Relaxed structures from a DFT study of these cases:
- Sn in place of one Mo atom in the top plane of the Mo(100) surface
- Sn in place of one Mo atom 1.4 Å below the Mo(100) surface
- Sn in place of one Mo atom 3.0 Å below the Mo(100) surface
- Sn in place of one Mo atom 4.6 Å below the Mo(100) surface

They can include metastable forms, forms that only their symmetry keeps from distorting, and reference structures, such as a clean host or a free molecule. Many lattices were held, and may come from another functional. Learned potentials proposed many of the starting structures, and made any amorphous part.

A slab (55 Mo and 1 Sn atoms), relaxed in rev-vdW-DF2 with the first 16 atoms held:
56
Lattice="8.9059 0 0 0 8.9059 0 0 0 22.9" pbc="T T F"
Mo 2.227 0 5.5
Mo 6.679 0 5.5
Mo 0 2.227 5.5
Mo 4.453 2.227 5.5
Mo 2.227 4.453 5.5
Mo 6.679 4.453 5.5
Mo 0 6.679 5.5
Mo 4.453 6.679 5.5
Mo 0 0 7.074
Mo 4.453 0 7.074
Mo 2.227 2.227 7.074
Mo 6.679 2.227 7.074
Mo 0 4.453 7.074
Mo 4.453 4.453 7.074
Mo 2.227 6.679 7.074
Mo 6.679 6.679 7.074
Mo 2.227 -0.001 8.617
Mo 6.679 -0.001 8.617
Mo 0 2.226 8.617
Mo 4.453 2.226 8.622
Mo 2.227 4.454 8.616
Mo 6.679 4.454 8.617
Mo 0 6.679 8.622
Mo 4.453 6.679 8.639
Mo 2.229 2.226 10.215
Mo 6.677 2.226 10.215
Mo 0 4.456 10.215
Mo 4.453 4.463 10.22
Mo 2.237 6.679 10.22
Mo 6.669 6.679 10.22
Mo 0 8.903 10.215
Mo 4.453 8.895 10.22
Mo 4.453 2.226 11.749
Mo 0 6.679 11.749
Mo 2.224 0.002 11.759
Mo 6.681 0.002 11.759
Mo 0 2.226 11.759
Mo 2.224 4.451 11.759
Mo 6.682 4.451 11.759
Mo 4.453 6.679 11.822
Mo 0 0.006 13.394
Mo 4.453 0.034 13.366
Mo 2.221 2.226 13.394
Mo 6.686 2.226 13.395
Mo 0 4.447 13.395
Mo 4.453 4.419 13.366
Mo 2.193 6.679 13.366
Mo 6.713 6.679 13.366
Mo 2.223 0.003 14.764
Mo 6.681 0.002 14.764
Mo 0.002 2.225 14.76
Mo 4.453 2.226 14.754
Mo 2.224 4.45 14.763
Mo 6.68 4.451 14.763
Mo 0.002 6.679 14.754
Sn 4.453 6.679 15.259

A slab (55 Mo and 1 Sn atoms), relaxed in rev-vdW-DF2 with the first 16 atoms held:
56
Lattice="8.9059 0 0 0 8.9059 0 0 0 22.9" pbc="T T F"
Mo 2.227 0 5.5
Mo 6.679 0 5.5
Mo 0 2.227 5.5
Mo 4.453 2.227 5.5
Mo 2.227 4.453 5.5
Mo 6.679 4.453 5.5
Mo 0 6.679 5.5
Mo 4.453 6.679 5.5
Mo 0 0 7.074
Mo 4.453 0 7.074
Mo 2.227 2.227 7.074
Mo 6.679 2.227 7.074
Mo 0 4.453 7.074
Mo 4.453 4.453 7.074
Mo 2.227 6.679 7.074
Mo 6.679 6.679 7.074
Mo 2.226 0.005 8.624
Mo 6.679 0.002 8.631
Mo 0.005 2.226 8.624
Mo 4.448 2.226 8.624
Mo 2.227 4.448 8.624
Mo 6.679 4.451 8.631
Mo 0.002 6.679 8.631
Mo 4.451 6.679 8.631
Mo 0.003 0.003 10.207
Mo 4.45 0.003 10.207
Mo 2.227 2.226 10.235
Mo 6.679 2.226 10.187
Mo 0.003 4.45 10.207
Mo 4.45 4.45 10.208
Mo 2.226 6.679 10.187
Mo 6.68 6.68 10.19
Mo 2.226 0.016 11.779
Mo 0.016 2.227 11.779
Mo 4.437 2.227 11.779
Mo 2.227 4.437 11.78
Mo 6.679 4.493 11.782
Mo 4.493 6.679 11.782
Mo 8.867 6.679 11.782
Mo 6.679 8.867 11.783
Mo 6.68 2.228 13.194
Mo 2.227 6.68 13.194
Mo 0.028 0.027 13.4
Mo 4.425 0.027 13.4
Mo 0.027 4.426 13.402
Mo 4.426 4.426 13.402
Mo 6.679 6.679 13.39
Sn 2.227 2.228 13.884
Mo 6.678 0.109 14.826
Mo 6.68 4.35 14.822
Mo 0.107 6.68 14.824
Mo 4.349 6.679 14.823
Mo 4.963 2.22 14.942
Mo 8.397 2.222 14.941
Mo 2.224 4.964 14.942
Mo 2.227 8.397 14.941

A slab (55 Mo and 1 Sn atoms), relaxed in rev-vdW-DF2 with the first 16 atoms held:
56
Lattice="8.9059 0 0 0 8.9059 0 0 0 22.9" pbc="T T F"
Mo 2.227 0 5.5
Mo 6.679 0 5.5
Mo 0 2.227 5.5
Mo 4.453 2.227 5.5
Mo 2.227 4.453 5.5
Mo 6.679 4.453 5.5
Mo 0 6.679 5.5
Mo 4.453 6.679 5.5
Mo 0 0 7.074
Mo 4.453 0 7.074
Mo 2.227 2.227 7.074
Mo 6.679 2.227 7.074
Mo 0 4.453 7.074
Mo 4.453 4.453 7.074
Mo 2.227 6.679 7.074
Mo 6.679 6.679 7.074
Mo 2.228 0 8.633
Mo 6.682 0 8.631
Mo 0.004 2.221 8.622
Mo 4.447 2.223 8.626
Mo 2.227 4.453 8.636
Mo 6.68 4.453 8.642
Mo 0.004 6.685 8.622
Mo 4.447 6.683 8.626
Mo 0.014 0 10.221
Mo 4.439 0 10.22
Mo 2.229 2.214 10.221
Mo 6.679 2.167 10.183
Mo 0.061 4.453 10.183
Mo 4.395 4.453 10.18
Mo 2.229 6.691 10.221
Mo 6.679 6.739 10.183
Mo 2.221 0 11.797
Mo 6.689 0 11.785
Mo 4.449 2.223 11.798
Mo 8.903 2.226 11.779
Mo 2.233 4.453 11.799
Sn 6.683 4.453 11.766
Mo 4.449 6.683 11.798
Mo 8.903 6.679 11.779
Mo 0.004 0 13.415
Mo 4.476 0 13.387
Mo 2.2 2.224 13.396
Mo 6.684 2.178 13.436
Mo 0.055 4.453 13.439
Mo 4.423 4.453 13.434
Mo 2.201 6.681 13.396
Mo 6.684 6.728 13.436
Mo 2.45 0 14.846
Mo 4.222 2.192 14.846
Mo 8.819 2.198 14.808
Mo 6.807 4.451 14.777
Mo 4.221 6.714 14.846
Mo 8.817 6.706 14.809
Mo 6.776 8.903 14.841
Mo 2.409 4.453 14.87

A slab (55 Mo and 1 Sn atoms), relaxed in rev-vdW-DF2 with the first 16 atoms held:
56
Lattice="8.9059 0 0 0 8.9059 0 0 0 22.9" pbc="T T F"
Mo 2.227 0 5.5
Mo 6.679 0 5.5
Mo 0 2.227 5.5
Mo 4.453 2.227 5.5
Mo 2.227 4.453 5.5
Mo 6.679 4.453 5.5
Mo 0 6.679 5.5
Mo 4.453 6.679 5.5
Mo 0 0 7.074
Mo 4.453 0 7.074
Mo 2.227 2.227 7.074
Mo 6.679 2.227 7.074
Mo 0 4.453 7.074
Mo 4.453 4.453 7.074
Mo 2.227 6.679 7.074
Mo 6.679 6.679 7.074
Mo 2.282 0 8.599
Mo 6.628 0 8.601
Mo 4.451 2.238 8.635
Mo 8.903 2.279 8.6
Mo 2.237 4.453 8.634
Mo 6.672 4.453 8.634
Mo 8.904 6.627 8.599
Mo 4.451 6.668 8.634
Sn 0.003 0 10.235
Mo 4.457 0 10.227
Mo 2.22 2.224 10.221
Mo 6.677 2.225 10.223
Mo 4.454 4.453 10.226
Mo 8.903 4.453 10.23
Mo 2.22 6.682 10.22
Mo 6.678 6.681 10.223
Mo 2.304 0.001 11.836
Mo 6.632 0 11.85
Mo 4.446 2.237 11.796
Mo 8.899 2.297 11.845
Mo 2.241 4.453 11.789
Mo 6.669 4.453 11.804
Mo 8.899 6.609 11.844
Mo 4.447 6.669 11.794
Mo 0.025 0 13.36
Mo 4.465 0.001 13.403
Mo 2.21 2.234 13.405
Mo 6.636 2.238 13.404
Mo 0.037 4.453 13.415
Mo 4.461 4.451 13.396
Mo 2.213 6.673 13.405
Mo 6.635 6.668 13.402
Mo 2.403 0 14.838
Mo 4.255 2.202 14.829
Mo 2.41 4.455 14.822
Mo 6.908 4.455 14.846
Mo 4.259 6.703 14.827
Mo 6.965 0 14.856
Mo 8.657 2.192 14.853
Mo 8.659 6.713 14.851
